Relaxed structures from a DFT study of SiMe2(NMe2)2 adsorbed on bare β-Ga2O3(010)

They can include metastable forms and reference structures, such as a clean host or a free molecule. Learned potentials proposed many of the starting structures, and made any amorphous part.

A slab (C6Ga48H18N2O72Si), relaxed in r2SCAN+rVV10 with the first 40 atoms held:
147
Lattice="11.595 0 0 -2.9132 11.8541 0 0 0 29" pbc="T T F"
O 1.456 0.069 5.014
O 7.253 0.069 5.014
O 1.499 3.641 5.036
O 7.296 3.641 5.036
O 4.134 3.983 5
O 9.931 3.983 5
O -1.263 7.878 5.001
O 4.535 7.878 5.001
O 1.372 8.219 5.035
O 7.17 8.219 5.035
O 1.415 11.791 5.014
O 7.213 11.791 5.014
Ga 1.415 1.8 5.404
Ga 7.213 1.8 5.404
Ga -0.049 4.481 5.366
Ga 5.748 4.481 5.366
Ga 2.92 7.38 5.366
Ga 8.718 7.38 5.366
Ga 1.456 10.06 5.404
Ga 7.253 10.06 5.404
Ga 4.34 0.983 6.488
Ga 10.137 0.983 6.488
Ga 3.006 4.064 6.47
Ga 8.803 4.064 6.47
Ga -0.135 7.796 6.471
Ga 5.663 7.796 6.471
Ga -1.469 10.877 6.488
Ga 4.329 10.877 6.488
O 0.099 5.854 6.574
O 5.896 5.854 6.574
O 2.772 6.006 6.574
O 8.57 6.006 6.574
O 0.068 2.008 6.723
O 5.866 2.008 6.723
O 2.818 2.07 6.684
O 8.616 2.07 6.684
O 0.053 9.79 6.684
O 5.85 9.79 6.684
O 2.803 9.852 6.723
O 8.6 9.852 6.723
O 4.187 4.065 8.045
O 4.485 7.795 8.046
O 4.294 0.022 8.121
O 10.085 0.01 8.085
O 1.559 3.87 8.124
O 7.362 3.874 8.123
O 9.986 4.071 8.061
O -1.317 7.788 8.06
O 1.309 7.985 8.122
O 7.113 7.99 8.124
O 4.375 11.838 8.118
O -1.419 11.852 8.083
Ga 1.33 1.901 8.245
Ga 7.119 1.891 8.236
Ga 0.012 4.921 8.194
Ga 5.805 4.909 8.187
Ga 8.659 6.938 8.195
Ga 2.866 6.95 8.187
Ga 1.548 9.969 8.243
Ga 7.34 9.96 8.246
Ga 3.009 4.017 9.534
Ga 8.798 4.027 9.544
Ga -0.126 7.836 9.542
Ga 5.666 7.842 9.533
Ga 10.123 1.02 9.591
Ga -1.452 10.838 9.587
Ga 4.323 0.99 9.685
O 0.162 1.843 9.747
O 5.925 1.882 9.72
O 2.771 2.032 9.682
O 8.56 2.066 9.671
O 0.019 5.925 9.714
O 2.804 5.92 9.677
O 5.875 5.94 9.677
O 8.655 5.936 9.717
O 0.106 9.794 9.664
O 5.901 9.826 9.679
O 2.735 9.987 9.733
O 8.507 10.023 9.749
Ga 4.345 10.857 9.673
O 4.295 3.989 11.013
O 4.383 7.874 11.008
O 1.545 3.847 11.087
O 7.323 3.893 11.12
O 10.082 3.879 11.079
O -1.407 7.976 11.079
O 1.36 7.967 11.115
O 7.132 8.019 11.093
O 10.013 0.149 11.237
O -1.336 11.718 11.227
O 4.262 0.027 11.295
Ga 1.414 1.822 11.321
Ga 7.069 1.916 11.275
Ga 0.024 4.907 11.293
Ga 5.803 5.006 11.295
Ga 2.877 6.858 11.293
Ga 8.651 6.953 11.297
Ga 1.611 9.945 11.316
Ga 7.268 10.041 11.328
O 4.421 11.842 11.265
Ga 10.23 1.609 12.341
Ga 2.978 4.083 12.34
Ga 5.693 7.787 12.34
Ga -1.54 10.264 12.339
Ga 8.735 4.188 12.386
Ga -0.049 7.672 12.377
Ga 4.42 1.197 12.728
O 2.914 2.253 12.675
O 5.763 9.618 12.68
Ga 4.263 10.707 12.716
O 0.273 1.951 12.791
O 6.018 1.958 12.775
O 2.873 5.812 12.778
O -0.01 5.947 12.775
O 8.684 5.914 12.778
O 5.802 6.056 12.777
O 0.004 9.479 12.817
O 2.692 9.894 12.797
O 8.417 9.921 12.795
O 8.697 2.393 12.864
H 8.83 0.943 14.511
H 1.28 10.442 14.505
H 6.49 11.093 14.473
H 7.086 2.801 14.602
N 4.399 11.333 14.705
H -0.208 11.385 14.659
N 4.465 0.675 14.752
H 5.014 9.325 14.912
C 5.802 11.803 14.94
H 2.693 1.794 15.037
C 0.812 11.271 15.033
H 4.174 2.752 15.155
H 3.28 9.578 15.182
C 3.717 1.797 15.409
C 4.273 9.986 15.359
Si 6.155 0.684 15.463
C 6.877 2.379 15.581
H 6.018 11.846 16.013
H 6.186 3.034 16.115
H 0.751 11.087 16.108
H 7.796 2.342 16.17
H 4.479 10.06 16.427
H 3.713 1.669 16.494
C 5.942 0.111 17.236
H 2.573 10.987 17.376
H 6.924 0.087 17.717
H 5.353 0.845 17.79

A slab (C6Ga48H18N2O72Si), relaxed in r2SCAN+rVV10 with the first 40 atoms held:
147
Lattice="11.595 0 0 -2.9132 11.8541 0 0 0 29" pbc="T T F"
O 1.456 0.069 5.014
O 7.253 0.069 5.014
O 1.499 3.641 5.036
O 7.296 3.641 5.036
O 4.134 3.983 5
O 9.931 3.983 5
O -1.263 7.878 5.001
O 4.535 7.878 5.001
O 1.372 8.219 5.035
O 7.17 8.219 5.035
O 1.415 11.791 5.014
O 7.213 11.791 5.014
Ga 1.415 1.8 5.404
Ga 7.213 1.8 5.404
Ga -0.049 4.481 5.366
Ga 5.748 4.481 5.366
Ga 2.92 7.38 5.366
Ga 8.718 7.38 5.366
Ga 1.456 10.06 5.404
Ga 7.253 10.06 5.404
Ga 4.34 0.983 6.488
Ga 10.137 0.983 6.488
Ga 3.006 4.064 6.47
Ga 8.803 4.064 6.47
Ga -0.135 7.796 6.471
Ga 5.663 7.796 6.471
Ga -1.469 10.877 6.488
Ga 4.329 10.877 6.488
O 0.099 5.854 6.574
O 5.896 5.854 6.574
O 2.772 6.006 6.574
O 8.57 6.006 6.574
O 0.068 2.008 6.723
O 5.866 2.008 6.723
O 2.818 2.07 6.684
O 8.616 2.07 6.684
O 0.053 9.79 6.684
O 5.85 9.79 6.684
O 2.803 9.852 6.723
O 8.6 9.852 6.723
O 1.494 0.002 8.089
O 4.287 0.002 8.083
O 10.092 0.005 8.081
O 1.559 3.879 8.127
O 7.366 3.877 8.115
O 4.183 4.062 8.054
O 9.988 4.074 8.061
O -1.312 7.785 8.062
O 4.499 7.783 8.076
O 1.317 7.979 8.133
O 7.115 7.98 8.137
O 4.371 11.844 8.115
Ga 1.325 1.908 8.239
Ga 7.129 1.897 8.238
Ga 0.01 4.928 8.197
Ga 5.806 4.909 8.177
Ga 2.88 6.943 8.197
Ga 8.66 6.937 8.2
Ga 1.552 9.949 8.243
Ga 7.331 9.947 8.248
Ga 3 4.021 9.541
Ga 8.8 4.03 9.544
Ga 4.324 1.012 9.586
Ga 10.122 1.018 9.582
Ga -0.133 7.841 9.553
Ga 5.678 7.832 9.601
O 5.9 9.812 9.649
Ga -1.454 10.844 9.598
O 0.146 1.874 9.731
O 5.924 1.9 9.722
O 2.765 2.051 9.677
O 8.568 2.068 9.661
O 0.025 5.93 9.717
O 2.817 5.92 9.705
O 5.843 5.917 9.676
O 8.646 5.933 9.723
O 0.104 9.806 9.67
O 2.736 10.004 9.73
Ga 4.36 10.855 9.667
O 8.515 10.011 9.75
O 1.509 3.866 11.115
O 4.259 3.911 11.07
O 7.317 3.872 11.101
O 10.063 3.901 11.094
O 4.407 7.868 11.089
O -1.405 7.953 11.085
O 1.357 7.997 11.115
O 7.124 7.99 11.145
O 4.243 0.09 11.215
O 10.033 0.134 11.213
O -1.343 11.777 11.221
O 7.334 0.007 11.251
Ga 1.325 1.863 11.316
Ga 7.108 1.908 11.297
Ga -0.016 4.948 11.313
Ga 5.781 4.963 11.267
Ga 2.872 6.901 11.303
Ga 8.639 6.939 11.316
Ga 1.614 9.987 11.314
Ga 7.305 10.006 11.326
Ga 4.379 1.498 12.373
Ga 10.181 1.556 12.357
Ga 2.91 4.138 12.38
Ga 8.7 4.171 12.39
Ga -0.053 7.728 12.382
Ga -1.497 10.385 12.406
Ga 5.652 7.782 12.516
O 5.845 9.68 12.541
O 5.861 5.984 12.719
O 2.739 9.913 12.747
Ga 4.331 10.68 12.68
O 0.21 1.966 12.797
O 5.994 1.97 12.8
O 2.838 2.308 12.787
O 8.633 2.35 12.82
O 2.885 5.865 12.802
O 8.718 5.894 12.805
O 0.024 5.999 12.788
O 0.044 9.553 12.809
O 8.471 9.954 12.813
H 6.772 11.022 14.35
H 8.871 0.762 14.491
H 7.365 7.172 14.469
H 2.273 8.901 14.647
H 7.34 8.937 14.585
N 5.424 7.987 14.701
N 4.672 10.97 14.69
H 6.658 1.008 14.787
H 3.902 6.504 14.838
H 5.549 5.906 14.928
C 6.01 11.597 14.881
C 6.898 8.021 14.977
H 2.646 11.493 15.007
C 6.546 0.029 15.253
C 4.888 6.703 15.254
Si 4.527 9.327 15.513
C 2.733 8.897 15.637
H 6.265 11.664 15.941
H 7.095 7.928 16.049
H 2.604 7.92 16.103
H 6.649 0.12 16.338
H 4.853 6.731 16.35
H 2.214 9.628 16.259
C 5.259 9.556 17.216
H 6.324 9.785 17.222
H 4.738 10.354 17.748
H 5.115 8.641 17.796

A slab (C6Ga48H18N2O72Si), relaxed in r2SCAN+rVV10 with the first 40 atoms held:
147
Lattice="11.595 0 0 -2.9132 11.8541 0 0 0 29" pbc="T T F"
O 1.456 0.069 5.014
O 7.253 0.069 5.014
O 1.499 3.641 5.036
O 7.296 3.641 5.036
O 4.134 3.983 5
O 9.931 3.983 5
O -1.263 7.878 5.001
O 4.535 7.878 5.001
O 1.372 8.219 5.035
O 7.17 8.219 5.035
O 1.415 11.791 5.014
O 7.213 11.791 5.014
Ga 1.415 1.8 5.404
Ga 7.213 1.8 5.404
Ga -0.049 4.481 5.366
Ga 5.748 4.481 5.366
Ga 2.92 7.38 5.366
Ga 8.718 7.38 5.366
Ga 1.456 10.06 5.404
Ga 7.253 10.06 5.404
Ga 4.34 0.983 6.488
Ga 10.137 0.983 6.488
Ga 3.006 4.064 6.47
Ga 8.803 4.064 6.47
Ga -0.135 7.796 6.471
Ga 5.663 7.796 6.471
Ga -1.469 10.877 6.488
Ga 4.329 10.877 6.488
O 0.099 5.854 6.574
O 5.896 5.854 6.574
O 2.772 6.006 6.574
O 8.57 6.006 6.574
O 0.068 2.008 6.723
O 5.866 2.008 6.723
O 2.818 2.07 6.684
O 8.616 2.07 6.684
O 0.053 9.79 6.684
O 5.85 9.79 6.684
O 2.803 9.852 6.723
O 8.6 9.852 6.723
O -1.354 7.76 8.038
O 7.281 0.017 8.07
O 10.095 0.013 8.092
O 7.381 3.907 8.106
O 4.153 4.102 8.096
O 9.991 4.1 8.066
O 4.484 7.774 8.089
O 1.297 7.94 8.135
O 7.094 7.977 8.131
O -1.399 11.841 8.097
O 1.4 11.841 8.059
Ga 7.161 1.93 8.222
O 1.557 3.893 8.166
Ga 0.019 4.932 8.199
Ga 5.797 4.906 8.175
Ga 2.873 6.916 8.231
Ga 8.615 6.912 8.208
Ga 1.553 9.927 8.233
Ga 7.338 9.949 8.247
Ga 1.334 1.914 8.254
Ga 4.34 1.101 9.503
Ga -0.217 7.785 9.513
Ga 4.35 10.822 9.547
Ga 10.15 1.035 9.599
O 2.776 2.081 9.632
O 8.599 2.094 9.636
Ga 3.003 4.034 9.645
Ga 8.834 4.047 9.566
Ga 5.671 7.841 9.611
O 5.896 9.812 9.642
Ga -1.452 10.783 9.578
O 5.926 1.995 9.668
O 0.071 5.914 9.747
O 5.844 5.93 9.666
O 0.103 9.701 9.654
O 2.78 9.888 9.706
O 8.507 9.977 9.738
O 0.195 1.849 9.773
O 2.813 5.943 9.801
O 8.635 5.954 9.762
O 1.253 11.805 10.901
O 7.342 0.049 11.057
O 7.382 3.874 11.116
O 10.14 3.894 11.095
O -1.391 7.917 11.094
O 4.42 7.921 11.13
O 10.027 0.136 11.223
O 4.278 3.994 11.155
Ga 5.837 4.962 11.25
O 7.106 8.077 11.183
Ga 1.532 9.977 11.216
O -1.385 11.646 11.205
Ga 1.458 1.713 11.345
Ga 7.085 1.949 11.253
O 1.653 3.82 11.297
Ga 0.096 4.882 11.338
O 1.52 8.062 11.34
Ga 7.275 10.046 11.342
Ga 2.952 6.869 11.41
Ga 8.587 6.951 11.379
Ga 10.235 1.535 12.402
Ga 8.779 4.162 12.413
Ga -0.039 7.724 12.386
Ga -1.565 10.319 12.442
Ga 4.579 0.798 12.467
O 3.027 1.808 12.534
Ga 4.233 10.77 12.459
Ga 3.101 3.726 12.589
O 6.162 6.05 12.598
Ga 5.636 7.802 12.567
O 5.715 9.814 12.629
O 5.985 1.841 12.725
O 0.271 6.013 12.746
O 0.294 1.855 12.803
O 8.697 2.349 12.838
O 8.929 5.886 12.816
O 0.012 9.544 12.821
O 8.401 9.892 12.834
O 2.475 10.759 12.825
O 3.248 5.911 12.982
H 2.919 8.573 13.892
H 5.692 4.011 14.272
H 1.088 4.982 14.324
H 0.958 3.214 14.438
N 4.768 7.639 14.375
N 2.948 3.966 14.495
Si 3.951 5.788 14.541
C 3.733 8.653 14.613
H 4.166 9.656 14.561
C 1.497 4.094 14.8
C 5.531 4.854 14.949
H 6.433 5.451 14.897
H 4.444 2.53 14.986
H 6.76 7.334 15.056
H 2.768 1.971 15.153
C 3.44 2.823 15.284
C 5.873 7.906 15.327
H 6.135 8.967 15.296
H 3.305 8.572 15.613
H 1.361 4.164 15.882
H 5.433 4.442 15.959
H 2.03 6.647 15.966
C 3.028 6.235 16.127
H 3.455 3.09 16.346
H 5.59 7.644 16.352
H 2.909 5.331 16.724
H 3.583 6.944 16.742

A slab (C6Ga48H18N2O72Si), relaxed in r2SCAN+rVV10 with the first 40 atoms held:
147
Lattice="11.595 0 0 -2.9132 11.8541 0 0 0 29" pbc="T T F"
O 1.456 0.069 5.014
O 7.253 0.069 5.014
O 1.499 3.641 5.036
O 7.296 3.641 5.036
O 4.134 3.983 5
O 9.931 3.983 5
O -1.263 7.878 5.001
O 4.535 7.878 5.001
O 1.372 8.219 5.035
O 7.17 8.219 5.035
O 1.415 11.791 5.014
O 7.213 11.791 5.014
Ga 1.415 1.8 5.404
Ga 7.213 1.8 5.404
Ga -0.049 4.481 5.366
Ga 5.748 4.481 5.366
Ga 2.92 7.38 5.366
Ga 8.718 7.38 5.366
Ga 1.456 10.06 5.404
Ga 7.253 10.06 5.404
Ga 4.34 0.983 6.488
Ga 10.137 0.983 6.488
Ga 3.006 4.064 6.47
Ga 8.803 4.064 6.47
Ga -0.135 7.796 6.471
Ga 5.663 7.796 6.471
Ga -1.469 10.877 6.488
Ga 4.329 10.877 6.488
O 0.099 5.854 6.574
O 5.896 5.854 6.574
O 2.772 6.006 6.574
O 8.57 6.006 6.574
O 0.068 2.008 6.723
O 5.866 2.008 6.723
O 2.818 2.07 6.684
O 8.616 2.07 6.684
O 0.053 9.79 6.684
O 5.85 9.79 6.684
O 2.803 9.852 6.723
O 8.6 9.852 6.723
O 4.191 4.06 8.049
O 4.485 7.789 8.049
O 1.497 0.013 8.068
O 10.094 0.019 8.107
O 1.557 3.881 8.114
O 7.368 3.877 8.114
O 9.981 4.082 8.053
O -1.304 7.802 8.082
O 7.11 7.984 8.117
O 1.378 11.847 8.083
O 4.364 11.813 8.139
Ga 1.319 1.915 8.235
Ga 7.135 1.878 8.244
Ga 0.005 4.929 8.19
Ga 5.81 4.906 8.187
Ga 2.867 6.943 8.184
Ga 8.669 6.95 8.197
O 1.32 7.99 8.157
Ga 1.557 9.945 8.245
Ga 7.333 9.966 8.248
Ga 3.006 4.004 9.532
Ga 8.781 4.047 9.535
Ga 5.685 7.821 9.527
Ga 4.336 1.019 9.577
Ga 10.106 1.022 9.639
O 2.777 2.051 9.649
Ga -0.145 7.849 9.604
Ga -1.463 10.856 9.563
O 0.128 1.88 9.715
O 5.937 1.891 9.723
O 8.547 2.047 9.669
O 2.829 5.906 9.677
O 5.847 5.912 9.696
O 0.058 5.953 9.693
O 8.67 5.969 9.726
O 0.098 9.812 9.665
O 5.911 9.801 9.671
O 8.531 9.984 9.74
Ga 4.353 10.832 9.71
O 2.71 10.009 9.784
O 10.047 3.934 11.006
O 4.416 7.886 11.001
O 1.516 3.855 11.065
O 4.261 3.915 11.084
O 7.318 3.891 11.089
O 7.193 7.98 11.116
O 4.264 0.124 11.226
O 9.998 0.066 11.249
Ga 2.907 6.89 11.247
O -1.303 7.954 11.217
O 1.424 8.027 11.192
O -1.375 11.821 11.158
Ga 1.265 1.881 11.303
Ga 7.143 1.892 11.308
Ga -0.023 4.923 11.252
Ga 5.795 4.958 11.313
Ga 1.512 10.043 11.287
Ga 7.303 9.973 11.329
O 4.345 11.793 11.307
Ga 8.738 6.931 11.35
Ga 4.364 1.582 12.34
Ga 5.729 7.75 12.34
Ga -1.505 10.404 12.314
Ga 2.88 4.142 12.364
Ga 8.748 4.133 12.355
Ga 0.123 7.693 12.548
Ga 10.159 1.33 12.585
O 5.795 9.569 12.638
O 0.127 9.768 12.627
O 8.636 2.307 12.709
O -0.01 5.901 12.733
O 0.162 2.001 12.769
O 5.977 2.039 12.759
O 2.802 2.326 12.791
O 8.669 5.849 12.806
O 2.873 5.876 12.755
O 5.761 6.022 12.779
O 8.493 9.935 12.789
Ga 4.453 10.822 12.886
O 2.738 9.912 12.972
H 9.899 0.562 14.315
H 3.939 7.381 14.386
Si 2.281 9.237 14.443
H 6.843 10.634 14.369
N 0.857 8.047 14.462
N 4.982 11.614 14.496
H 1.996 6.266 14.627
C 6.369 11.532 14.759
H 6.252 1.014 14.903
H 7.791 1.834 14.914
H -1.218 7.931 14.916
H -0.579 9.59 14.861
C 3.759 8.263 15.012
H 4.638 8.913 14.999
H 0.314 6.126 15.125
C 7.294 0.894 15.178
C 1.192 6.767 15.154
C -0.363 8.569 15.157
H 1.127 11.296 15.255
C 1.831 10.564 15.657
H 6.604 11.667 15.823
H 3.64 7.903 16.036
H 2.738 11.089 15.95
H 1.465 6.971 16.194
H -0.218 8.537 16.239
H 7.368 0.754 16.266
H 1.391 10.138 16.561

A slab (C6Ga48H18N2O72Si), relaxed in r2SCAN+rVV10 with the first 40 atoms held:
147
Lattice="11.595 0 0 -2.9132 11.8541 0 0 0 29" pbc="T T F"
O 1.456 0.069 5.014
O 7.253 0.069 5.014
O 1.499 3.641 5.036
O 7.296 3.641 5.036
O 4.134 3.983 5
O 9.931 3.983 5
O -1.263 7.878 5.001
O 4.535 7.878 5.001
O 1.372 8.219 5.035
O 7.17 8.219 5.035
O 1.415 11.791 5.014
O 7.213 11.791 5.014
Ga 1.415 1.8 5.404
Ga 7.213 1.8 5.404
Ga -0.049 4.481 5.366
Ga 5.748 4.481 5.366
Ga 2.92 7.38 5.366
Ga 8.718 7.38 5.366
Ga 1.456 10.06 5.404
Ga 7.253 10.06 5.404
Ga 4.34 0.983 6.488
Ga 10.137 0.983 6.488
Ga 3.006 4.064 6.47
Ga 8.803 4.064 6.47
Ga -0.135 7.796 6.471
Ga 5.663 7.796 6.471
Ga -1.469 10.877 6.488
Ga 4.329 10.877 6.488
O 0.099 5.854 6.574
O 5.896 5.854 6.574
O 2.772 6.006 6.574
O 8.57 6.006 6.574
O 0.068 2.008 6.723
O 5.866 2.008 6.723
O 2.818 2.07 6.684
O 8.616 2.07 6.684
O 0.053 9.79 6.684
O 5.85 9.79 6.684
O 2.803 9.852 6.723
O 8.6 9.852 6.723
O 4.199 4.081 8.046
O 4.474 7.788 8.035
O 4.3 0.043 8.135
O 7.286 0.021 8.074
O 1.57 3.882 8.109
O 9.975 4.059 8.078
O -1.315 7.768 8.053
O 1.298 7.977 8.104
O 7.134 7.977 8.136
O -1.421 11.842 8.115
O 7.18 11.844 8.071
Ga 1.336 1.893 8.24
Ga 7.106 1.915 8.236
O 7.349 3.871 8.171
Ga 0.006 4.907 8.192
Ga 5.811 4.938 8.194
Ga 8.669 6.912 8.207
Ga 2.852 6.953 8.181
Ga 1.527 9.978 8.242
Ga 7.374 9.944 8.277
Ga 2.999 4.051 9.516
Ga -0.112 7.814 9.528
Ga 5.653 7.889 9.507
Ga 4.351 10.822 9.55
Ga 10.135 0.977 9.575
Ga 8.827 3.996 9.599
O 5.882 9.79 9.58
Ga 4.303 1.019 9.701
O 0.119 1.904 9.722
O 8.569 2.035 9.674
O 2.766 2.082 9.666
O 0.007 5.884 9.72
O 8.609 5.887 9.718
O 2.866 5.961 9.698
O 5.866 5.992 9.687
O 0.129 9.801 9.656
O 2.74 9.97 9.714
Ga -1.397 10.865 9.677
O 5.941 1.85 9.765
O 8.573 10.027 9.773
O 4.257 3.995 11.003
O -1.355 7.875 11.01
O 1.481 3.912 11.094
O 1.41 7.957 11.061
O 4.472 7.999 11.099
O 1.639 0.036 11.234
O 10.07 0.03 11.191
Ga 7.139 1.795 11.241
O 7.204 3.803 11.216
O 9.954 3.891 11.222
O 7.308 8.087 11.182
O 4.437 11.737 11.188
O 4.325 0.058 11.305
Ga 1.34 1.942 11.291
Ga -0.087 4.929 11.347
Ga 5.764 4.995 11.253
Ga 2.94 6.931 11.305
Ga 8.736 6.876 11.302
Ga 1.598 9.94 11.317
Ga 7.679 10.019 11.496
Ga 10.17 1.478 12.299
Ga 2.933 4.175 12.323
Ga -0.032 7.725 12.327
Ga 4.416 10.309 12.341
Ga 5.877 7.769 12.363
O 8.513 2.077 12.624
Ga 8.5 4.11 12.569
O 0.132 9.528 12.62
O 2.849 2.382 12.684
O 5.819 6.033 12.734
Ga 4.078 1.048 12.84
O 0.152 2.024 12.758
O 2.934 5.889 12.786
O 8.681 5.888 12.793
O 0.015 6.01 12.798
O 5.987 9.586 12.825
O 2.79 9.875 12.775
Ga -1.17 10.823 12.78
O 8.782 10.152 12.947
O 5.862 1.81 12.986
N 0.011 11.846 14.107
H 1.422 1.479 14.364
Si 6.634 2.133 14.43
H 1.484 10.34 14.419
H 8.36 0.283 14.487
N 7.693 3.641 14.489
H 6.093 5.036 14.627
H 9.498 2.548 14.858
C 2.036 0.818 14.97
H 7.682 5.683 14.966
C 0.732 10.886 14.984
C 7.499 0.611 15.071
C 7.036 4.819 15.118
H 3.85 11.652 15.072
H 9.581 4.292 15.187
H 4.572 3.269 15.315
C 8.951 3.401 15.255
H 0.027 10.174 15.423
H 1.39 0.141 15.538
C 5.252 2.478 15.638
H 2.616 1.407 15.685
H 4.666 1.567 15.776
H 1.201 11.433 15.809
H 7.828 0.732 16.106
H 6.89 4.644 16.188
H 8.733 3.216 16.312
H 5.634 2.752 16.624
